Relaxed crystal structures

Y2CuO4 (Cmce), relaxed in r2SCAN+U+rVV10:
{"group": "Cmce", "cell": {"a": 11.698, "b": 5.454, "c": 5.451}, "sites": [["Y", "8d", 0.3468, 0, 0], ["Cu", "4a", 0, 0, 0], ["O", "8e", 0.25, 0.2415, 0.25], ["O", "8f", 0, 0.2049, 0.7055]]}

CuO (C2/c), relaxed in r2SCAN+U+rVV10:
{"group": "C2/c", "cell": {"a": 4.515, "b": 3.586, "c": 5.137, "beta": 97.95}, "sites": [["Cu", "4c", 0.25, 0.25, 0], ["O", "4e", 0, 0.4402, 0.25]]}

Cu15O14(O2) (P-1), relaxed in r2SCAN+U+rVV10:
{"group": "P-1", "cell": {"a": 2.898, "b": 5.139, "c": 21.16, "alpha": 88.79, "beta": 86.5, "gamma": 80.99}, "sites": [["Cu", "1a", 0, 0, 0], ["Cu", "2i", 0.699, 0.9495, 0.1312], ["Cu", "2i", 0.3914, 0.8943, 0.2618], ["Cu", "2i", 0.0674, 0.8289, 0.391], ["Cu", "2i", 0.3498, 0.475, 0.0657], ["Cu", "2i", 0.0467, 0.4227, 0.197], ["Cu", "2i", 0.7311, 0.3634, 0.3284], ["Cu", "2i", 0.3799, 0.3279, 0.458], ["O", "2i", 0.91, 0.2201, 0.0747], ["O", "2i", 0.7896, 0.7297, 0.0565], ["O", "2i", 0.6064, 0.1674, 0.2065], ["O", "2i", 0.4874, 0.6773, 0.1868], ["O", "2i", 0.2903, 0.1058, 0.339], ["O", "2i", 0.1735, 0.6171, 0.3149], ["O", "2i", 0.9743, 0.0635, 0.4689], ["O", "2i", 0.8147, 0.562, 0.4382]]}

Cu15O8 (R-3m), relaxed in r2SCAN+U+rVV10:
{"group": "R-3m", "cell": {"a": 5.969, "c": 28.831}, "sites": [["Cu", "3b", 0, 0, 0.5], ["Cu", "6c", 0, 0, 0.2506], ["Cu", "9e", 0.5, 0, 0], ["Cu", "9d", 0.5, 0, 0.5], ["Cu", "18h", 0.5029, 0.4971, 0.2529], ["O", "6c", 0, 0, 0.0571], ["O", "6c", 0, 0, 0.1873], ["O", "6c", 0, 0, 0.3139], ["O", "6c", 0, 0, 0.4359]]}

Cu23O12 (P-3m1), relaxed in r2SCAN+U+rVV10:
{"group": "P-3m1", "cell": {"a": 5.955, "c": 14.627}, "sites": [["Cu", "1b", 0, 0, 0.5], ["Cu", "2d", "1/3", "2/3", 0.3266], ["Cu", "2d", "1/3", "2/3", 0.8349], ["Cu", "3e", 0.5, 0, 0], ["Cu", "3f", 0.5, 0, 0.5], ["Cu", "6i", 0.1636, 0.8364, 0.1567], ["Cu", "6i", 0.8338, 0.1662, 0.3316], ["O", "2c", 0, 0, 0.11], ["O", "2c", 0, 0, 0.3749], ["O", "2d", "1/3", "2/3", 0.2004], ["O", "2d", "1/3", "2/3", 0.4532], ["O", "2d", "1/3", "2/3", 0.7098], ["O", "2d", "1/3", "2/3", 0.9599]]}

Cu2O (Cmme), relaxed in r2SCAN+U+rVV10:
{"group": "Cmme", "cell": {"a": 5.711, "b": 26.907, "c": 4.045}, "sites": [["Cu", "4d", 0, 0, 0.5], ["Cu", "8j", 0.25, 0.0604, 0], ["Cu", "8m", 0, 0.1222, 0.5146], ["Cu", "8j", 0.25, 0.1781, 0], ["Cu", "4g", 0, 0.25, 0.3443], ["O", "8m", 0, 0.0605, 0.7147], ["O", "8m", 0, 0.182, 0.291]]}

Cu2O (C2/m), relaxed in r2SCAN+U+rVV10:
{"group": "C2/m", "cell": {"a": 13.765, "b": 5.693, "c": 3.878, "beta": 81.23}, "sites": [["Cu", "2c", 0, 0, 0.5], ["Cu", "2d", 0, 0.5, 0.5], ["Cu", "4i", 0.2654, 0, 0.6174], ["Cu", "8j", 0.3841, 0.2519, 0.106], ["O", "4i", 0.3831, 0, 0.8045], ["O", "4i", 0.131, 0, 0.5753]]}

Cu15O8 (C2/m), relaxed in r2SCAN+U+rVV10:
{"group": "C2/m", "cell": {"a": 10.276, "b": 6.019, "c": 10.244, "beta": 110.7}, "sites": [["Cu", "2d", 0, 0.5, 0.5], ["Cu", "4i", 0.2506, 0, 0.7518], ["Cu", "2b", 0, 0.5, 0], ["Cu", "4e", 0.25, 0.25, 0], ["Cu", "2c", 0, 0, 0.5], ["Cu", "4f", 0.25, 0.25, 0.5], ["Cu", "4i", 0.7566, 0, 0.7597], ["Cu", "8j", 0.0023, 0.7546, 0.759], ["O", "4i", 0.0539, 0, 0.1707], ["O", "4i", 0.1896, 0, 0.5614], ["O", "4i", 0.3117, 0, 0.9421], ["O", "4i", 0.4374, 0, 0.3069]]}

Cu11O12 (P-1), relaxed in r2SCAN+U+rVV10:
{"group": "P-1", "cell": {"a": 2.83, "b": 5.14, "c": 16.838, "alpha": 81.79, "beta": 88.73, "gamma": 88.71}, "sites": [["Cu", "1a", 0, 0, 0], ["Cu", "2i", 0.8879, 0.8703, 0.1722], ["Cu", "2i", 0.7918, 0.7482, 0.3462], ["Cu", "2i", 0.4411, 0.4348, 0.0861], ["Cu", "2i", 0.3359, 0.3082, 0.2588], ["Cu", "2i", 0.2545, 0.2014, 0.4277], ["O", "2i", 0.9506, 0.1792, 0.093], ["O", "2i", 0.9316, 0.6905, 0.0789], ["O", "2i", 0.8456, 0.052, 0.2642], ["O", "2i", 0.8262, 0.5648, 0.2526], ["O", "2i", 0.7638, 0.9609, 0.4303], ["O", "2i", 0.747, 0.4368, 0.4222]]}

Cu2O (C2/m), relaxed in r2SCAN+U:
{"group": "C2/m", "cell": {"a": 13.689, "b": 5.75, "c": 3.975, "beta": 81.1}, "sites": [["Cu", "2c", 0, 0, 0.5], ["Cu", "2d", 0, 0.5, 0.5], ["Cu", "4i", 0.2655, 0, 0.6289], ["Cu", "8j", 0.385, 0.2502, 0.103], ["O", "4i", 0.3842, 0, 0.8089], ["O", "4i", 0.1298, 0, 0.5932]]}

Cu2O (Pn-3m), relaxed in r2SCAN+U+rVV10:
{"group": "Pn-3m", "origin": 2, "cell": {"a": 4.249}, "sites": [["Cu", "4b", 0, 0, 0], ["O", "2a", 0.25, 0.25, 0.25]]}

Cu2O (P21/m), relaxed in r2SCAN+U+rVV10:
{"group": "P2_1/m", "cell": {"a": 9.853, "b": 5.764, "c": 4.045, "beta": 82.51}, "sites": [["Cu", "2b", 0.5, 0, 0], ["Cu", "4f", 0.1819, 0.5007, 0.1601], ["Cu", "2e", 0.0345, 0.25, 0.6557], ["Cu", "2e", 0.3497, 0.25, 0.5743], ["Cu", "2e", 0.6834, 0.25, 0.4047], ["O", "2e", 0.1909, 0.25, 0.8716], ["O", "2e", 0.8547, 0.25, 0.5471], ["O", "2e", 0.5094, 0.25, 0.2787]]}
